Relaxed structures from a DFT study of interstitial F at the threading edge (a-type) dislocation in GaN (P63mc)

They can include metastable forms and reference structures, such as a clean host or a free molecule. Learned potentials proposed many of the starting structures, and made any amorphous part.

The defect in the dipole's cell (FGa340N340), relaxed in r2SCAN:
681
Lattice="27.1054 0 -0.0001 1.511 27.6512 -0.0001 0 0 10.3674" pbc="T T T"
Ga 17.973 9.804 0.002
Ga 21.074 9.769 0.002
Ga 24.166 9.847 0.002
Ga 14.91 9.943 0.001
Ga 27.196 10.043 0.001
Ga 11.895 10.13 0
Ga 19.518 12.538 0.004
Ga 22.581 12.559 0.004
Ga 16.494 12.691 0.001
Ga 25.59 12.762 0.001
Ga 13.499 12.896 0
Ga 1.446 13.055 -0.001
Ga 10.526 13.123 -0.001
Ga 21.038 15.25 0.003
Ga 18.05 15.418 -0.001
Ga 24.021 15.461 -0.001
Ga 15.075 15.663 0.001
Ga 26.984 15.765 0.001
Ga 12.078 15.863 0.002
Ga 2.898 15.973 0.002
Ga 9.046 16.015 0.002
Ga 5.97 16.055 0.001
Ga 16.723 18.42 0.004
Ga 25.337 18.481 0.005
Ga 13.694 18.607 0.003
Ga 1.277 18.684 0.003
Ga 10.621 18.748 0.002
Ga 4.38 18.796 0.002
Ga 7.507 18.816 0.001
Ga 18.836 21.11 0.017
Ga 23.222 21.132 0.016
Ga 9.115 21.544 -0.001
Ga 21.031 23.701 0.019
Ga 17.518 23.9 0.005
Ga 24.553 23.919 0.006
Ga 14.135 24.083 -0.001
Ga 27.956 24.107 0
Ga 19.344 26.494 0.001
Ga 22.72 26.496 0.001
Ga 15.937 26.665 0.001
Ga 26.143 26.669 0.001
Ga 2.445 26.846 -0.001
Ga 12.55 26.843 -0.001
F 21.026 20.766 1.849
N 5.212 7.798 1.95
N 17.977 9.816 1.947
N 21.077 9.779 1.946
N 24.17 9.859 1.945
N 14.907 9.957 1.947
N 11.878 10.148 1.945
N 27.21 10.056 1.943
N 3.035 10.377 1.923
N 8.943 10.42 1.923
N 5.988 10.651 1.899
N 19.526 12.558 1.94
N 22.573 12.579 1.939
N 16.505 12.707 1.943
N 25.58 12.777 1.941
N 13.509 12.917 1.945
N 1.435 13.068 1.938
N 10.533 13.137 1.938
N 4.437 13.294 1.929
N 7.526 13.315 1.929
N 21.037 15.285 1.926
N 18.051 15.427 1.934
N 24.018 15.47 1.933
N 15.084 15.684 1.946
N 26.972 15.781 1.943
N 12.088 15.88 1.944
N 2.885 15.99 1.94
N 9.058 16.032 1.94
N 5.97 16.069 1.94
N 19.596 18.098 1.916
N 22.462 18.118 1.917
N 16.693 18.436 1.946
N 25.363 18.494 1.946
N 13.682 18.621 1.946
N 1.287 18.695 1.945
N 4.384 18.801 1.945
N 7.51 18.821 1.946
N 10.621 18.758 1.946
N 15.445 21.314 1.943
N 26.626 21.356 1.942
N 19.521 1.532 1.964
N 16.191 1.59 1.964
N 22.859 1.577 1.964
N 12.817 1.749 1.963
N 26.251 1.728 1.962
N 2.561 1.913 1.965
N 9.421 1.928 1.965
N 5.995 2.09 1.971
N 17.881 4.28 1.959
N 21.164 4.266 1.959
N 24.473 4.337 1.959
N 14.586 4.374 1.96
N 0.73 4.497 1.961
N 11.243 4.538 1.962
N 4.167 4.71 1.97
N 7.819 4.729 1.971
N 19.524 7.011 1.953
N 22.733 7.032 1.953
N 16.323 7.076 1.954
N 25.955 7.146 1.954
N 13.121 7.216 1.955
N 2.092 7.363 1.951
N 9.893 7.416 1.952
N 6.78 7.809 1.951
N 18.518 21.145 1.953
N 23.536 21.167 1.953
N 2.695 21.487 1.95
N 9.109 21.539 1.952
N 12.298 21.452 1.95
N 5.902 21.553 1.952
N 21.031 23.649 1.994
N 17.503 23.885 1.97
N 24.567 23.9 1.97
N 14.127 24.069 1.96
N 27.965 24.088 1.96
N 4.202 24.227 1.959
N 10.804 24.214 1.959
N 7.507 24.271 1.959
N 19.347 26.463 1.972
N 22.717 26.463 1.972
N 15.937 26.639 1.965
N 26.144 26.638 1.965
N 2.446 26.818 1.962
N 12.551 26.818 1.962
N 5.832 26.971 1.964
N 9.179 26.971 1.964
Ga 17.849 0.677 2.591
Ga 21.194 0.676 2.591
Ga 14.47 0.831 2.591
Ga 24.587 0.827 2.591
Ga 0.89 1.005 2.592
Ga 11.082 1.008 2.592
Ga 4.309 1.175 2.589
Ga 7.679 1.177 2.589
Ga 16.216 3.439 2.59
Ga 19.52 3.381 2.591
Ga 22.831 3.423 2.591
Ga 12.88 3.59 2.59
Ga 26.186 3.566 2.591
Ga 2.484 3.753 2.594
Ga 9.498 3.771 2.594
Ga 5.995 3.969 2.595
Ga 17.907 6.121 2.592
Ga 21.135 6.105 2.592
Ga 14.684 6.216 2.591
Ga 24.374 6.175 2.591
Ga 0.53 6.332 2.59
Ga 11.448 6.378 2.589
Ga 3.819 6.531 2.59
Ga 8.175 6.553 2.592
Ga 19.519 8.845 2.595
Ga 16.4 8.914 2.595
Ga 22.65 8.865 2.595
Ga 25.759 8.978 2.596
Ga 13.323 9.057 2.595
Ga 1.701 9.185 2.596
Ga 10.291 9.246 2.595
Ga 4.611 9.552 2.588
Ga 7.378 9.57 2.588
Ga 17.977 11.643 2.596
Ga 21.057 11.601 2.596
Ga 24.134 11.684 2.596
Ga 14.943 11.797 2.594
Ga 27.154 11.894 2.593
Ga 11.944 11.996 2.592
Ga 3.009 12.196 2.592
Ga 8.973 12.239 2.591
Ga 5.988 12.405 2.591
Ga 19.509 14.364 2.597
Ga 22.577 14.384 2.597
Ga 16.494 14.533 2.593
Ga 25.587 14.601 2.592
Ga 13.52 14.762 2.592
Ga 1.441 14.895 2.593
Ga 10.527 14.967 2.592
Ga 4.448 15.097 2.594
Ga 7.507 15.118 2.593
Ga 21.036 17.053 2.601
Ga 18.04 17.227 2.587
Ga 24.03 17.268 2.587
Ga 15.119 17.527 2.594
Ga 26.948 17.614 2.594
Ga 12.109 17.717 2.592
Ga 2.867 17.811 2.594
Ga 5.954 17.89 2.592
Ga 9.05 17.855 2.592
Ga 19.619 19.814 2.649
Ga 16.891 20.275 2.591
Ga 25.172 20.327 2.591
Ga 1.149 20.521 2.59
Ga 13.825 20.456 2.589
Ga 4.318 20.63 2.589
Ga 10.68 20.59 2.589
Ga 7.504 20.652 2.59
Ga 19.146 22.926 2.596
Ga 22.918 22.944 2.596
Ga 15.746 23.134 2.586
Ga 26.333 23.171 2.587
Ga 2.571 23.318 2.587
Ga 12.424 23.285 2.587
Ga 5.867 23.388 2.588
Ga 9.141 23.376 2.588
Ga 21.031 25.553 2.592
Ga 17.596 25.726 2.591
Ga 24.475 25.738 2.591
Ga 14.2 25.904 2.59
Ga 27.891 25.92 2.591
Ga 4.17 26.068 2.589
Ga 7.506 26.116 2.588
Ga 10.834 26.058 2.589
Ga 22.441 19.833 2.651
N 17.912 6.128 4.545
N 21.128 6.115 4.545
N 14.71 6.218 4.543
N 24.349 6.183 4.543
N 0.447 6.325 4.539
N 11.534 6.367 4.54
N 3.561 6.492 4.52
N 8.438 6.513 4.521
N 19.516 8.844 4.539
N 16.403 8.907 4.538
N 22.644 8.864 4.538
N 13.341 9.043 4.537
N 25.742 8.97 4.536
N 1.662 9.168 4.531
N 10.333 9.225 4.532
N 4.539 9.54 4.5
N 7.453 9.557 4.501
N 17.968 11.632 4.535
N 21.056 11.595 4.535
N 24.14 11.674 4.534
N 14.938 11.784 4.536
N 27.158 11.882 4.533
N 11.942 11.978 4.536
N 3.004 12.192 4.523
N 8.979 12.235 4.523
N 5.989 12.371 4.511
N 19.5 14.35 4.528
N 22.588 14.371 4.527
N 16.493 14.528 4.532
N 25.59 14.598 4.531
N 13.516 14.746 4.537
N 1.445 14.887 4.531
N 10.522 14.957 4.533
N 4.454 15.081 4.528
N 7.5 15.102 4.528
N 21.038 17.013 4.511
N 18.084 17.247 4.516
N 23.99 17.29 4.515
N 15.145 17.515 4.538
N 26.924 17.608 4.537
N 12.118 17.706 4.539
N 2.858 17.803 4.536
N 9.048 17.846 4.537
N 5.949 17.883 4.536
N 20.243 19.856 4.493
N 21.817 19.867 4.495
N 17.124 20.244 4.545
N 24.944 20.297 4.545
N 13.898 20.448 4.548
N 28.185 20.517 4.547
N 4.297 20.632 4.545
N 10.699 20.587 4.546
N 7.502 20.653 4.544
N 5.863 23.4 4.55
N 9.143 23.385 4.55
N 17.845 0.699 4.559
N 21.196 0.699 4.558
N 14.47 0.853 4.555
N 24.586 0.855 4.555
N 0.887 1.032 4.556
N 11.084 1.03 4.556
N 4.313 1.207 4.56
N 7.675 1.206 4.56
N 19.519 3.398 4.552
N 22.829 3.444 4.551
N 16.217 3.456 4.552
N 12.889 3.605 4.551
N 26.177 3.587 4.551
N 2.469 3.768 4.558
N 9.513 3.783 4.559
N 5.996 4.03 4.571
N 19.202 22.936 4.567
N 22.865 22.957 4.567
N 15.776 23.127 4.557
N 26.304 23.169 4.556
N 2.559 23.329 4.551
N 12.435 23.292 4.552
N 21.032 25.579 4.57
N 17.601 25.742 4.559
N 24.47 25.758 4.559
N 14.205 25.92 4.555
N 27.885 25.941 4.555
N 4.171 26.092 4.555
N 7.505 26.135 4.553
N 10.832 26.078 4.555
Ga 4.885 7.714 5.084
Ga 7.111 7.73 5.086
Ga 16.188 1.614 5.182
Ga 19.52 1.554 5.182
Ga 22.861 1.604 5.182
Ga 12.818 1.771 5.182
Ga 26.249 1.756 5.182
Ga 2.556 1.937 5.181
Ga 9.425 1.949 5.181
Ga 5.995 2.124 5.178
Ga 17.881 4.292 5.181
Ga 21.162 4.279 5.181
Ga 14.591 4.385 5.179
Ga 24.466 4.353 5.179
Ga 0.711 4.509 5.176
Ga 11.262 4.546 5.176
Ga 4.122 4.734 5.182
Ga 7.866 4.753 5.183
Ga 19.522 7.011 5.182
Ga 22.72 7.033 5.181
Ga 16.333 7.074 5.181
Ga 25.911 7.144 5.179
Ga 13.166 7.21 5.178
Ga 1.946 7.351 5.178
Ga 10.042 7.401 5.178
Ga 17.973 9.804 5.186
Ga 21.074 9.769 5.187
Ga 24.166 9.848 5.186
Ga 14.909 9.943 5.184
Ga 27.196 10.043 5.184
Ga 11.895 10.13 5.184
Ga 3.014 10.374 5.178
Ga 8.969 10.415 5.178
Ga 5.99 10.574 5.167
Ga 19.518 12.538 5.19
Ga 22.581 12.559 5.19
Ga 16.494 12.691 5.186
Ga 25.59 12.762 5.186
Ga 13.499 12.895 5.184
Ga 1.446 13.055 5.183
Ga 10.526 13.123 5.183
Ga 4.453 13.265 5.182
Ga 7.514 13.286 5.182
Ga 21.038 15.244 5.197
Ga 18.049 15.416 5.19
Ga 24.023 15.46 5.19
Ga 15.074 15.662 5.187
Ga 26.985 15.765 5.187
Ga 12.078 15.863 5.186
Ga 2.898 15.972 5.186
Ga 9.046 16.014 5.186
Ga 5.97 16.055 5.185
Ga 19.641 18.073 5.207
Ga 22.422 18.091 5.208
Ga 16.722 18.413 5.195
Ga 25.338 18.474 5.195
Ga 13.695 18.605 5.188
Ga 1.277 18.683 5.189
Ga 10.621 18.748 5.186
Ga 4.38 18.796 5.186
Ga 7.507 18.816 5.185
Ga 18.811 21.143 5.203
Ga 23.25 21.166 5.204
Ga 15.557 21.295 5.19
Ga 26.519 21.341 5.191
Ga 2.663 21.492 5.184
Ga 9.115 21.544 5.184
Ga 12.33 21.452 5.184
Ga 5.894 21.56 5.183
Ga 21.031 23.707 5.197
Ga 17.515 23.907 5.192
Ga 24.557 23.926 5.192
Ga 14.135 24.083 5.184
Ga 27.956 24.107 5.184
Ga 4.201 24.247 5.182
Ga 10.804 24.231 5.182
Ga 7.506 24.288 5.182
Ga 19.344 26.496 5.185
Ga 22.72 26.498 5.185
Ga 15.936 26.666 5.185
Ga 26.144 26.671 5.185
Ga 2.446 26.846 5.183
Ga 12.55 26.842 5.183
Ga 5.836 26.997 5.181
Ga 9.175 26.996 5.181
N 19.521 1.532 7.147
N 16.191 1.589 7.148
N 22.858 1.576 7.148
N 12.817 1.748 7.147
N 26.251 1.728 7.146
N 2.56 1.912 7.148
N 9.421 1.927 7.149
N 17.881 4.28 7.142
N 21.164 4.266 7.142
N 24.472 4.337 7.143
N 14.586 4.374 7.143
N 0.73 4.497 7.145
N 11.243 4.538 7.146
N 19.524 7.011 7.137
N 22.733 7.032 7.137
N 16.323 7.077 7.138
N 25.955 7.146 7.137
N 13.121 7.216 7.138
N 2.092 7.363 7.135
N 9.893 7.416 7.136
N 5.212 7.798 7.133
N 6.78 7.809 7.134
N 17.977 9.818 7.131
N 21.077 9.78 7.13
N 24.17 9.86 7.129
N 14.907 9.957 7.131
N 11.878 10.148 7.128
N 27.21 10.056 7.127
N 3.035 10.377 7.107
N 8.943 10.42 7.107
N 5.988 10.651 7.083
N 19.526 12.562 7.124
N 22.573 12.583 7.123
N 16.504 12.707 7.127
N 25.581 12.777 7.124
N 13.509 12.917 7.129
N 1.435 13.068 7.121
N 10.533 13.137 7.122
N 4.438 13.294 7.113
N 7.526 13.315 7.113
N 21.037 15.294 7.114
N 18.048 15.432 7.122
N 24.021 15.475 7.121
N 15.083 15.685 7.13
N 26.974 15.782 7.127
N 12.087 15.88 7.127
N 2.886 15.99 7.124
N 9.058 16.032 7.124
N 5.97 16.069 7.124
N 19.574 18.113 7.104
N 22.486 18.131 7.104
N 16.692 18.437 7.129
N 25.365 18.494 7.129
N 13.683 18.62 7.129
N 1.286 18.694 7.128
N 4.384 18.801 7.129
N 7.51 18.821 7.129
N 10.622 18.757 7.13
N 18.584 21.15 7.12
N 23.469 21.17 7.12
N 15.487 21.299 7.137
N 26.584 21.341 7.137
N 12.311 21.448 7.136
N 2.682 21.484 7.136
N 9.112 21.538 7.136
N 5.9 21.552 7.136
N 14.132 24.063 7.144
N 27.96 24.082 7.144
N 4.2 24.225 7.143
N 10.806 24.212 7.143
N 7.507 24.27 7.143
N 15.938 26.638 7.149
N 26.143 26.637 7.149
N 2.444 26.815 7.146
N 12.552 26.816 7.146
N 5.831 26.97 7.148
N 9.179 26.97 7.148
N 5.995 2.09 7.155
N 4.167 4.71 7.153
N 7.819 4.729 7.154
N 21.031 23.635 7.172
N 17.51 23.883 7.156
N 24.56 23.898 7.156
N 19.349 26.461 7.156
N 22.716 26.46 7.156
Ga 19.914 19.943 7.688
Ga 22.141 19.96 7.687
Ga 17.849 0.676 7.775
Ga 21.193 0.674 7.775
Ga 14.47 0.83 7.775
Ga 24.587 0.826 7.775
Ga 0.89 1.003 7.775
Ga 11.083 1.007 7.775
Ga 4.309 1.174 7.772
Ga 7.68 1.176 7.772
Ga 16.216 3.438 7.774
Ga 19.52 3.38 7.775
Ga 22.831 3.423 7.774
Ga 12.88 3.589 7.774
Ga 26.186 3.566 7.774
Ga 2.483 3.752 7.778
Ga 9.498 3.771 7.778
Ga 5.995 3.969 7.779
Ga 17.907 6.121 7.776
Ga 21.135 6.106 7.775
Ga 14.685 6.216 7.774
Ga 24.374 6.175 7.775
Ga 0.53 6.332 7.773
Ga 11.449 6.378 7.773
Ga 3.819 6.531 7.774
Ga 8.175 6.553 7.775
Ga 19.519 8.846 7.779
Ga 16.4 8.915 7.779
Ga 22.65 8.866 7.779
Ga 25.758 8.979 7.779
Ga 13.323 9.057 7.778
Ga 1.701 9.185 7.779
Ga 10.291 9.246 7.779
Ga 4.611 9.552 7.772
Ga 7.378 9.57 7.771
Ga 17.977 11.645 7.78
Ga 21.057 11.604 7.78
Ga 24.133 11.687 7.779
Ga 14.943 11.797 7.778
Ga 27.154 11.894 7.776
Ga 11.944 11.996 7.776
Ga 3.009 12.196 7.775
Ga 8.973 12.24 7.775
Ga 5.989 12.405 7.775
Ga 19.509 14.372 7.78
Ga 22.577 14.393 7.78
Ga 16.495 14.536 7.777
Ga 25.586 14.604 7.776
Ga 13.52 14.763 7.776
Ga 1.441 14.896 7.776
Ga 10.527 14.968 7.776
Ga 4.448 15.097 7.777
Ga 7.507 15.119 7.777
Ga 21.036 17.086 7.77
Ga 18.051 17.247 7.778
Ga 24.02 17.288 7.779
Ga 15.123 17.529 7.778
Ga 26.944 17.617 7.779
Ga 12.11 17.718 7.776
Ga 2.866 17.812 7.777
Ga 5.954 17.89 7.776
Ga 9.051 17.856 7.776
Ga 16.972 20.263 7.778
Ga 25.092 20.313 7.778
Ga 1.126 20.519 7.772
Ga 13.849 20.454 7.771
Ga 4.312 20.63 7.773
Ga 10.687 20.589 7.772
Ga 7.504 20.652 7.773
Ga 19.156 22.923 7.788
Ga 22.908 22.941 7.788
Ga 15.755 23.126 7.771
Ga 26.324 23.163 7.771
Ga 2.567 23.316 7.771
Ga 12.428 23.283 7.771
Ga 5.866 23.387 7.772
Ga 9.142 23.375 7.772
Ga 21.031 25.549 7.776
Ga 17.596 25.724 7.776
Ga 24.474 25.736 7.777
Ga 14.202 25.901 7.774
Ga 27.889 25.916 7.774
Ga 4.17 26.067 7.773
Ga 7.506 26.115 7.772
Ga 10.835 26.056 7.773
N 17.846 0.697 9.742
N 21.196 0.698 9.742
N 14.47 0.852 9.739
N 24.586 0.854 9.738
N 0.887 1.032 9.739
N 11.084 1.03 9.739
N 4.313 1.207 9.743
N 7.675 1.206 9.743
N 19.519 3.397 9.736
N 22.829 3.443 9.735
N 16.217 3.455 9.735
N 12.889 3.605 9.735
N 26.177 3.587 9.735
N 2.469 3.768 9.742
N 9.513 3.783 9.742
N 17.912 6.128 9.729
N 21.128 6.115 9.729
N 14.71 6.218 9.727
N 24.349 6.183 9.727
N 0.448 6.325 9.723
N 11.534 6.367 9.724
N 3.561 6.492 9.703
N 8.438 6.513 9.704
N 19.516 8.843 9.723
N 16.403 8.907 9.722
N 22.644 8.864 9.722
N 13.341 9.043 9.72
N 25.742 8.97 9.719
N 1.662 9.168 9.714
N 10.333 9.225 9.716
N 4.539 9.54 9.684
N 7.453 9.557 9.684
N 17.968 11.632 9.718
N 21.056 11.595 9.719
N 24.14 11.674 9.717
N 14.938 11.783 9.72
N 27.158 11.882 9.717
N 11.942 11.978 9.719
N 3.004 12.192 9.706
N 8.979 12.235 9.707
N 5.989 12.371 9.695
N 19.5 14.348 9.711
N 22.588 14.369 9.711
N 16.493 14.527 9.716
N 25.591 14.597 9.715
N 13.516 14.746 9.721
N 1.445 14.888 9.715
N 10.522 14.957 9.717
N 4.454 15.081 9.711
N 7.5 15.102 9.712
N 21.038 17.012 9.689
N 18.084 17.247 9.71
N 23.99 17.29 9.711
N 15.145 17.516 9.723
N 26.924 17.608 9.721
N 12.117 17.706 9.723
N 2.858 17.803 9.72
N 9.048 17.846 9.721
N 5.95 17.883 9.72
N 20.239 19.857 9.724
N 21.819 19.868 9.723
N 17.123 20.249 9.734
N 24.944 20.302 9.734
N 13.895 20.448 9.729
N 28.186 20.517 9.728
N 4.297 20.632 9.728
N 10.699 20.587 9.728
N 7.502 20.653 9.727
N 15.775 23.13 9.74
N 26.305 23.171 9.739
N 2.559 23.33 9.735
N 12.435 23.293 9.735
N 5.863 23.4 9.733
N 9.143 23.386 9.733
N 17.601 25.739 9.744
N 24.47 25.755 9.743
N 14.204 25.921 9.739
N 27.886 25.941 9.738
N 4.171 26.092 9.738
N 7.505 26.135 9.737
N 10.832 26.078 9.738
N 5.996 4.03 9.755
N 19.2 22.928 9.763
N 22.867 22.947 9.762
N 21.032 25.575 9.752
Ga 4.885 7.714 10.268
Ga 7.111 7.73 10.269
Ga 19.646 18.102 10.35
Ga 16.188 1.613 10.366
Ga 19.52 1.553 10.366
Ga 22.86 1.603 10.366
Ga 12.818 1.771 10.365
Ga 26.249 1.755 10.365
Ga 2.556 1.937 10.365
Ga 9.425 1.949 10.365
Ga 5.995 2.124 10.362
Ga 17.881 4.292 10.364
Ga 21.162 4.279 10.364
Ga 14.591 4.385 10.362
Ga 24.466 4.353 10.363
Ga 0.711 4.509 10.36
Ga 11.262 4.545 10.359
Ga 4.122 4.734 10.366
Ga 7.866 4.753 10.366
Ga 19.522 7.011 10.366
Ga 22.72 7.033 10.365
Ga 16.333 7.074 10.364
Ga 25.911 7.144 10.363
Ga 13.166 7.21 10.362
Ga 1.946 7.351 10.362
Ga 10.042 7.401 10.362
Ga 3.013 10.374 10.362
Ga 8.969 10.415 10.362
Ga 5.99 10.574 10.35
Ga 4.453 13.265 10.366
Ga 7.514 13.286 10.366
Ga 22.416 18.12 10.351
Ga 15.557 21.294 10.359
Ga 26.517 21.341 10.359
Ga 2.663 21.492 10.365
Ga 12.33 21.451 10.365
Ga 5.894 21.56 10.366
Ga 4.201 24.247 10.366
Ga 10.804 24.231 10.365
Ga 7.506 24.288 10.365
Ga 5.836 26.997 10.364
Ga 9.175 26.996 10.364
